Relaxed structures: In0.375Ga0.625As0.8125Sb0.1875/Al0.5625Ga0.4375As0.4375Sb0.5625 on InP(001)

Each layer is strained to the substrate's lattice, and an alloy is one quasirandom cell.

A superlattice of the two layers (Al14As30Ga25In9Sb18), relaxed in r2SCAN:
96
Lattice="8.3226 0 0 0 8.3226 0 0 0 35.6326" pbc="T T T"
Ga 0.016 4.094 0.613
In 0.003 0.069 0.713
Ga 4.156 4.135 0.765
Ga 4.169 0.048 0.855
As 2.046 4.054 2.056
As 6.285 4.064 2.063
As 2.153 0.126 2.239
As 6.181 0.122 2.241
Ga 6.231 2.144 3.648
Ga 2.102 2.159 3.636
In 2.024 6.189 3.562
In 6.314 6.206 3.594
As 0.017 2.122 4.971
As 4.152 2.228 5.094
As 0.024 6.222 5.193
Sb 4.152 6.132 5.277
In 0.083 0.077 6.602
In 4.065 0.151 6.704
In 0.006 4.096 6.699
Ga 4.157 4.043 6.793
As 2.156 4.103 8.229
As 6.168 4.091 8.227
As 2.04 0.035 8.346
Sb 6.271 0.019 8.335
Ga 2.033 6.188 9.613
Ga 2.092 2.114 9.697
Ga 6.295 6.085 9.677
Ga 6.22 2.189 9.768
As 0.01 2.21 11.02
As 4.144 2.109 11.134
As 0.015 6.089 11.066
Sb 4.151 6.217 11.19
In 8.32 0.033 12.458
Ga 4.162 0.13 12.596
Ga 0.015 4.092 12.556
Ga 4.144 4.035 12.653
As 2.139 0.126 13.983
As 6.182 0.129 13.986
As 2.053 4.028 13.979
As 6.264 4.034 13.973
In 2.04 6.24 15.38
In 6.286 6.252 15.398
Ga 2.074 2.074 15.484
Ga 6.244 2.067 15.497
As 0.011 2.059 16.878
As 4.143 2.062 16.916
As 0.012 6.273 17.002
Sb 4.152 6.241 17.117
Al 0.008 4.142 18.243
Ga 0.051 0.037 18.342
Ga 4.067 0.137 18.493
Al 4.156 3.99 18.45
As 2.002 0.044 19.871
Sb 6.28 0.043 19.932
Sb 2.01 4.135 19.937
Sb 6.313 4.13 19.934
Al 1.936 1.957 21.41
Al 1.982 6.381 21.358
Ga 6.384 2.084 21.538
Al 6.354 6.249 21.499
Sb 4.134 2.055 22.888
As 0.051 6.284 22.914
Sb 4.126 6.284 22.929
As 0.045 2.046 22.975
Al 0.103 4.171 24.268
Al 0.011 8.319 24.368
Ga 4.171 0.037 24.521
Al 4.029 4.143 24.454
As 2.041 0.022 25.803
As 6.295 0.021 25.813
As 2.011 4.136 25.832
Sb 6.279 4.152 25.838
Al 2.061 6.257 27.125
Ga 1.99 2.055 27.245
Ga 6.353 1.964 27.336
Ga 6.259 6.371 27.262
As 0.042 2.022 28.772
Sb 4.139 2.031 28.782
Sb 0.039 6.275 28.772
Sb 4.122 6.301 28.761
Al 0.008 4.045 30.17
Ga 0.105 0.074 30.303
Al 4.169 4.176 30.286
Ga 4.039 8.32 30.439
Sb 6.286 0.002 31.836
Sb 2.049 4.172 31.815
Sb 6.288 4.166 31.817
As 2.016 0.007 31.877
Al 1.996 2.008 33.31
Ga 6.316 2.089 33.381
Al 6.371 6.239 33.444
Al 1.969 6.33 33.355
As 0.014 2.145 34.746
Sb 4.151 2.057 34.842
As 0.031 6.181 34.879
Sb 4.151 6.283 34.902
